Relaxed structures from a DFT study of an O vacancy near the interface of SiO2 on GaN(1-100)

They can include metastable forms and reference structures, such as a clean host or a free molecule. Learned potentials proposed many of the starting structures, and made any amorphous part.

A periodic cell (Ga160H8N160O139Si70), relaxed in HSE06:
537
Lattice="12.7344 10.3688 0 -12.7344 10.3688 0 -0.7418 0.9081 25.2844" pbc="T T T"
N -1.835 4.707 0.426
N -1.85 15.058 0.41
Ga -1.827 2.73 0.6
N 4.57 4.824 0.625
Ga 1.391 8.03 0.617
N -1.88 9.888 0.644
N -11.274 10.044 0.609
N 1.466 10.018 0.603
Ga -1.835 13.088 0.599
N 4.573 15.198 0.621
Ga -1.804 18.29 0.635
Ga 1.394 18.419 0.593
Ga 1.403 2.8 0.709
N -5.018 4.606 0.705
N 1.394 4.749 0.686
Ga -1.804 7.937 0.671
Ga -4.997 8.004 0.71
Ga 7.736 8.005 0.693
N 10.851 9.882 0.657
Ga 1.404 13.147 0.676
N -5.03 14.965 0.688
N 1.394 15.103 0.661
Ga 4.552 8.04 0.796
Ga -8.184 8.05 0.808
N -8.113 10.006 0.839
N 4.624 9.998 0.826
Ga -8.141 13.24 0.813
Ga 4.594 13.239 0.799
N -5.037 9.969 0.92
N 7.699 9.975 0.906
Ga -5.005 13.054 0.949
Ga 7.732 13.06 0.943
Ga -0.218 0.237 1.504
Ga -0.252 5.424 1.485
Ga -0.212 10.599 1.496
Ga -3.404 15.721 1.535
Ga -0.256 15.784 1.458
N -0.226 2.188 1.584
Ga -3.394 5.359 1.551
Ga 6.167 5.415 1.645
Ga 2.972 5.474 1.599
N -3.392 7.307 1.638
N -0.187 7.374 1.602
N -0.222 12.549 1.57
Ga 2.965 15.842 1.586
N -3.392 17.671 1.619
N -0.184 17.739 1.572
Ga -6.567 5.417 1.652
N -6.58 7.359 1.693
N 2.924 7.414 1.676
N 6.158 7.358 1.684
Ga -9.749 10.648 1.699
Ga -3.386 10.575 1.725
Ga 2.989 10.64 1.689
Ga 9.346 10.574 1.725
N -3.332 12.518 1.733
N 9.404 12.521 1.726
N -9.751 12.598 1.695
N 2.982 12.592 1.679
N 2.914 17.786 1.667
Ga -6.587 10.628 1.846
Ga 6.147 10.627 1.834
N -6.622 12.566 1.842
N 6.112 12.567 1.831
N -0.231 15.151 3.341
Ga -0.225 2.82 3.424
N -3.385 4.77 3.423
N -0.229 4.783 3.36
N 2.973 4.807 3.44
Ga -0.201 8.005 3.434
N -0.205 9.969 3.376
Ga -0.223 13.187 3.41
N -3.389 15.139 3.412
N 2.971 15.175 3.427
Ga -0.204 18.37 3.413
N -0.207 20.335 3.377
Ga -3.363 2.817 3.522
Ga 2.969 2.851 3.512
Ga -9.796 8.019 3.498
Ga -6.577 7.993 3.528
Ga -3.384 7.967 3.474
Ga 2.945 8.02 3.503
Ga 6.158 7.992 3.521
Ga 9.351 7.964 3.459
N -3.38 9.925 3.529
N 9.351 9.923 3.526
N -9.769 9.977 3.504
N 2.967 9.978 3.499
Ga -3.363 13.187 3.524
Ga 2.967 13.217 3.497
N -6.582 15.166 3.491
N 6.153 15.164 3.493
N -6.586 9.942 3.617
N 6.149 9.943 3.608
Ga -6.585 13.216 3.612
Ga 6.149 13.215 3.605
Ga 1.354 5.426 4.345
Ga -1.79 15.784 4.339
Ga 1.35 15.793 4.332
N -1.774 2.176 4.414
N 1.357 2.203 4.384
Ga -4.966 5.417 4.391
Ga -1.789 5.416 4.352
Ga 4.55 5.439 4.403
N -8.198 7.383 4.423
N -4.972 7.361 4.424
N -1.776 7.366 4.394
N 1.359 7.378 4.417
N 4.542 7.384 4.426
N 7.764 7.362 4.418
Ga -11.383 10.614 4.373
Ga -1.769 10.59 4.382
Ga 1.355 10.615 4.37
Ga 10.962 10.586 4.381
N -1.77 12.548 4.41
N 1.357 12.572 4.375
N 7.774 12.551 4.446
Ga -4.966 15.786 4.388
Ga 4.546 15.806 4.397
N -1.777 17.734 4.382
N 1.352 17.745 4.407
Ga -8.195 10.612 4.461
Ga -4.963 10.593 4.455
Ga 4.541 10.611 4.456
Ga 7.769 10.591 4.452
N -8.196 12.567 4.464
N -4.959 12.553 4.451
N 4.536 12.567 4.455
Ga -1.794 2.827 6.238
Ga 1.363 2.834 6.222
N -4.971 4.782 6.232
N -1.796 4.784 6.204
N 1.365 4.791 6.198
N 4.561 4.794 6.242
Ga -1.777 8.007 6.237
N -11.367 9.972 6.213
N -1.781 9.962 6.224
N 1.37 9.973 6.212
N 10.95 9.96 6.223
Ga -1.792 13.197 6.235
Ga 1.364 13.203 6.214
N -4.972 15.153 6.231
N -1.797 15.154 6.195
N 1.363 15.159 6.186
N 4.559 15.162 6.235
Ga -1.779 18.374 6.228
Ga 1.368 18.384 6.244
Ga -8.19 8.015 6.264
Ga -4.975 8.007 6.259
Ga 1.373 8.017 6.253
Ga 4.548 8.015 6.268
Ga 7.759 8.006 6.256
N -8.189 9.966 6.276
N -4.973 9.959 6.278
N 4.546 9.966 6.273
N 7.759 9.959 6.275
Ga -8.181 13.209 6.278
Ga -4.967 13.199 6.273
Ga 4.553 13.208 6.27
Ga 7.767 13.197 6.269
Ga 2.953 5.432 7.141
N -9.784 12.565 7.15
N 2.951 12.564 7.143
Ga -0.217 15.794 7.142
Ga 2.951 15.8 7.132
Ga 6.165 15.794 7.149
N -0.215 2.191 7.157
Ga -3.377 5.419 7.155
Ga -0.216 5.426 7.151
N -6.587 7.376 7.164
N -3.367 7.371 7.157
N -0.197 7.379 7.205
N 2.954 7.385 7.204
N 6.15 7.377 7.168
Ga -9.788 10.609 7.161
Ga -6.583 10.606 7.161
Ga -3.369 10.604 7.156
Ga -0.204 10.605 7.157
Ga 2.949 10.608 7.161
Ga 6.151 10.604 7.161
Ga 9.363 10.602 7.157
N -6.571 12.564 7.167
N -3.375 12.561 7.182
N -0.213 12.561 7.153
N 6.163 12.563 7.161
N 9.357 12.559 7.182
Ga -6.568 15.795 7.153
Ga -3.377 15.788 7.152
N -3.368 17.741 7.155
N -0.201 17.747 7.199
N 2.95 17.753 7.196
Ga -0.208 20.972 7.156
Ga -0.224 2.837 8.982
N -3.379 4.784 8.998
N -0.221 4.795 8.995
N 2.957 4.796 8.975
Ga -6.589 8.016 9.001
Ga -3.361 8.016 8.986
Ga 6.145 8.014 9.007
N -9.78 9.972 8.989
N -6.588 9.966 8.982
N -3.377 9.972 8.987
N -0.202 9.967 8.989
N 2.957 9.971 8.991
N 6.146 9.965 8.983
N 9.354 9.971 8.989
Ga -9.773 13.207 8.971
Ga -6.567 13.21 8.995
Ga -3.389 13.204 9.02
Ga -0.221 13.207 8.978
Ga 2.963 13.206 8.964
Ga 6.168 13.208 8.989
Ga 9.344 13.202 9.02
N -6.562 15.163 8.994
N -3.38 15.154 8.996
N -0.22 15.164 8.988
N 2.957 15.165 8.965
N 6.173 15.162 8.989
Ga -3.363 18.384 8.987
N -0.207 20.335 8.988
Ga -0.179 8.017 9.058
Ga 2.958 8.025 9.059
Ga -0.182 18.386 9.052
Ga 2.955 18.395 9.051
N -1.8 2.202 9.94
N 1.369 2.181 9.861
Ga -4.963 5.406 9.935
Ga 4.561 5.439 9.881
Ga 1.372 5.457 9.909
N -4.968 7.359 9.855
N 7.766 7.358 9.862
Ga -11.358 10.584 9.931
Ga -8.183 10.597 9.902
Ga -4.994 10.625 9.869
Ga -1.786 10.611 9.906
Ga 1.381 10.583 9.935
Ga 4.552 10.594 9.907
Ga 7.738 10.622 9.874
Ga 10.946 10.609 9.908
N 1.373 12.55 9.857
N -8.167 12.557 9.869
N -1.797 12.572 9.937
N 4.568 12.555 9.863
N 7.742 12.579 9.949
Ga -4.964 15.774 9.939
Ga -1.805 15.784 9.95
Ga 1.374 15.828 9.9
Ga 4.56 15.81 9.869
Ga -1.806 5.414 9.955
N -8.183 7.392 9.97
N -1.78 7.369 9.953
N 4.551 7.39 9.982
N -4.991 12.581 9.952
N -1.78 17.738 9.952
N 1.402 7.403 10.081
N 1.4 17.773 10.073
Ga 1.376 2.875 11.638
Ga -4.957 8.036 11.639
Ga 7.772 8.031 11.648
Ga 1.386 13.248 11.631
N 1.362 4.838 11.718
N 4.566 4.802 11.685
N -8.202 9.964 11.72
N -5.008 9.98 11.665
N -1.782 9.958 11.72
N 4.534 9.959 11.726
N 7.721 9.977 11.672
N 10.948 9.957 11.724
Ga -8.177 13.214 11.672
Ga 4.561 13.219 11.661
N 1.37 15.212 11.71
N 4.565 15.177 11.673
Ga -1.794 2.852 11.777
N -4.943 4.778 11.796
N -1.831 4.801 11.812
Ga -8.155 8.03 11.83
Ga -1.775 8.009 11.774
Ga 4.577 8.023 11.848
N -11.354 9.941 11.754
N 1.388 9.939 11.76
Ga -5.018 13.202 11.816
Ga -1.79 13.223 11.773
Ga 7.717 13.204 11.81
N -4.945 15.144 11.801
N -1.827 15.172 11.806
Ga -1.777 18.377 11.775
Ga 1.413 8.018 12.017
Ga 1.412 18.392 12.007
N -9.785 12.601 12.518
N 2.958 12.603 12.512
N -0.164 2.155 12.612
N -6.481 7.337 12.598
N 6.25 7.326 12.611
N -3.413 7.423 12.646
Ga -3.406 10.585 12.585
Ga 9.324 10.582 12.59
N -3.391 12.518 12.636
N -0.157 12.528 12.604
N 9.339 12.515 12.636
Ga 6.15 15.749 12.645
Ga -0.212 5.38 12.747
Ga 2.985 5.412 12.655
Ga -6.596 10.547 12.654
Ga 6.135 10.544 12.664
Ga -9.776 10.621 12.707
Ga -0.201 10.557 12.688
Ga 2.965 10.621 12.716
N -6.639 12.506 12.729
N 6.098 12.51 12.721
Ga -6.585 15.735 12.666
Ga -0.206 15.756 12.734
Ga 2.991 15.793 12.652
N -3.414 17.789 12.651
Ga -0.204 20.922 12.692
Ga -3.396 5.441 12.828
Ga -3.393 15.807 12.822
N -0.24 7.335 12.911
N -0.238 17.706 12.91
N 3.1 7.369 13.104
N 3.107 17.759 13.082
H -3.358 12.786 13.62
H 9.367 12.786 13.619
O 2.904 14.825 14.149
Si 0.033 2.778 14.24
O -0.179 4.358 14.248
O 2.893 4.448 14.155
Si -6.357 7.971 14.241
Si -3.52 8.185 14.248
O -6.629 9.54 14.172
O 6.089 9.529 14.182
O -3.572 9.777 14.179
O 9.159 9.773 14.185
H -9.87 10.288 14.187
H 2.893 10.285 14.198
Si -9.843 13.232 14.162
Si 0.059 13.16 14.224
Si 2.908 13.241 14.153
O -0.151 14.74 14.235
O -6.723 14.754 14.194
O 5.999 14.78 14.174
Si 6.367 7.96 14.254
O -0.244 9.632 14.264
Si -6.974 13.187 14.345
Si 5.766 13.212 14.324
Si -3.521 18.549 14.255
O -0.238 19.995 14.269
Si -0.592 8.094 14.515
Si -0.588 18.457 14.521
O -3.319 5.045 14.616
O -3.306 15.396 14.604
O 1.5 2.311 14.778
O -8.468 12.718 14.818
O 1.52 12.68 14.763
O 4.282 12.726 14.81
O -7.527 7.092 14.926
O 5.204 7.067 14.939
Si 3.628 7.476 14.888
O -4.906 7.607 14.882
O 7.825 7.603 14.887
O -2.135 7.758 14.931
Si 3.643 17.903 14.857
O -2.132 18.122 14.935
O -1.113 1.971 15.038
O -1.073 12.374 15.056
O 6.676 12.542 15.443
O -6.091 12.472 15.462
O 3.698 8.906 15.688
O -9.01 8.967 15.653
O 2.822 6.456 15.84
O 0.145 7.425 15.775
O 2.828 16.884 15.796
O 0.155 17.789 15.779
Si -3.403 4.739 16.195
Si -3.405 15.089 16.18
O -4.831 14.431 16.53
Si -1.402 2.315 16.586
O -2.332 3.605 16.623
Si -1.288 12.775 16.599
O -2.292 14.007 16.643
O 7.893 14.498 16.577
Si -5.412 12.976 16.83
Si 7.207 13.088 16.863
O -4.337 11.81 17.035
O 0.126 13.193 17.244
O 0.009 2.636 17.28
O -3.193 5.925 17.275
Si 3.895 9.145 17.296
Si -8.851 9.229 17.265
O 10.684 11.415 17.331
O 8.129 11.848 17.256
O -3.255 16.279 17.261
Si 0.059 7.616 17.395
O -1.809 11.486 17.41
Si 2.817 16.831 17.424
Si 0.08 17.92 17.404
Si 2.74 6.411 17.471
O 0.402 9.179 17.619
O -10.043 10.28 17.585
O 2.809 10.29 17.655
O 0.317 19.485 17.714
O 1.197 6.59 17.933
O -9.043 7.742 17.911
O 1.287 16.976 17.925
O 3.59 7.697 17.966
O 5.282 9.589 18.026
O -7.522 9.827 18.003
O 3.442 15.48 18.047
O 3.385 5.092 18.137
Si -3.246 11.449 18.132
O 6.172 13.359 18.06
O -1.321 7.359 18.176
Si 9.334 11.473 18.212
O -6.297 13.099 18.158
O -1.262 17.527 18.182
Si -11.312 9.943 18.529
Si 1.46 10.002 18.5
Si -2.692 6.626 18.637
Si -2.671 16.885 18.635
O -3.509 9.995 18.693
Si 0.438 2.444 18.821
O 9.072 10.05 18.846
Si 0.493 12.92 18.794
O 1.695 3.363 19.039
O 0.862 11.378 19.042
O -11.948 11.276 19.139
O -3.901 7.576 19.172
O 1.7 13.863 19.161
O -3.788 17.91 19.184
Si 3.115 3.994 19.308
O -3.28 12.559 19.312
O 9.458 12.647 19.318
O -8.524 13.193 19.349
Si 3.102 14.564 19.347
Si 5.613 9.864 19.616
Si -7.135 10.267 19.561
Si -7.002 12.68 19.553
Si 5.735 12.991 19.566
O 4.191 13.422 19.633
O 1.858 9.024 19.701
O -0.756 13.334 19.71
O 1.983 19.35 19.68
O -0.741 2.94 19.786
Si -4.176 9.041 19.794
O 5.945 11.425 19.824
O -2.322 5.703 19.941
Si 8.565 8.935 19.874
O -2.378 15.924 19.926
O -5.755 9.446 19.971
O 6.952 9.049 20.069
Si -2.117 2.434 20.437
Si -2.079 12.743 20.394
O -8.418 9.946 20.543
O 4.318 9.549 20.554
O 6.559 13.746 20.746
O 2.968 15.48 20.659
O 3.035 4.651 20.776
Si 2.935 8.736 20.85
O -6.351 13.501 20.835
O 3.388 7.202 20.898
Si -9.695 8.977 20.888
O -1.724 11.273 20.921
O 10.865 11.329 21.009
O -4.619 15.503 21.142
O 3.722 17.925 21.118
O -4.551 5.383 21.196
O 9.427 9.124 21.247
O -3.321 9.196 21.177
O -7.295 15.957 21.175
O 5.488 16.082 21.189
Si -2.951 5.142 21.331
Si -3.008 15.37 21.318
O -2.614 3.563 21.467
Si 3.86 5.809 21.505
O -2.596 13.81 21.478
Si 3.936 16.407 21.522
Si -6.081 14.944 21.552
Si 6.74 15.129 21.556
O -0.688 8.955 21.796
Si -1.995 9.933 21.776
O -0.657 19.411 21.76
Si -2.019 20.31 21.812
O -10.662 9.284 22.132
O 2.059 9.056 22.161
O -2.362 5.8 22.723
O -2.437 16.087 22.691
Si 0.583 9.239 22.802
Si 0.592 19.726 22.779
O 3.47 5.762 23.089
O 0.336 10.828 23.119
O -12.433 10.932 23.126
O 3.499 16.182 23.08
O -6.06 14.978 23.18
O 6.725 15.04 23.18
O 10.537 10.408 23.342
O -2.203 10.465 23.28
O -4.525 11.014 23.84
O 8.219 11.039 23.835
O 2.638 11.241 23.844
O -7.309 11.059 23.904
O 5.434 11.064 23.892
O -10.11 11.28 23.87
O -4.486 16.936 23.927
O -4.455 6.605 23.963
Si -2.849 6.479 24.118
O -7.096 6.807 24.128
O 5.619 6.778 24.096
Si -2.881 16.803 24.088
O 0.567 18.845 24.128
O 0.543 8.394 24.173
Si -5.852 16.179 24.232
Si -5.824 5.85 24.259
Si 4.03 6.593 24.349
Si -2.995 11.401 24.285
Si 9.749 11.399 24.302
Si 1.103 11.629 24.26
Si -11.64 11.686 24.279
O -2.641 2.593 24.377
O 0.797 2.878 24.386
O -2.302 7.941 24.388
O -2.667 12.966 24.372
O 0.786 13.19 24.363
Si 4.046 16.988 24.361
O -2.312 18.259 24.359
O -9.247 8.096 24.524
O 3.481 8.073 24.519
H -5.701 8.719 24.48
H 7.024 8.708 24.464
Si 6.864 11.529 24.55
Si -8.701 11.668 24.518
Si 4.035 11.658 24.503
O 4.073 13.251 24.545
Si -5.873 11.512 24.562
O -8.639 13.259 24.559
O -5.769 13.08 24.683
O 6.949 13.1 24.669
H 0.681 5.989 25.005
H 0.685 16.344 24.98
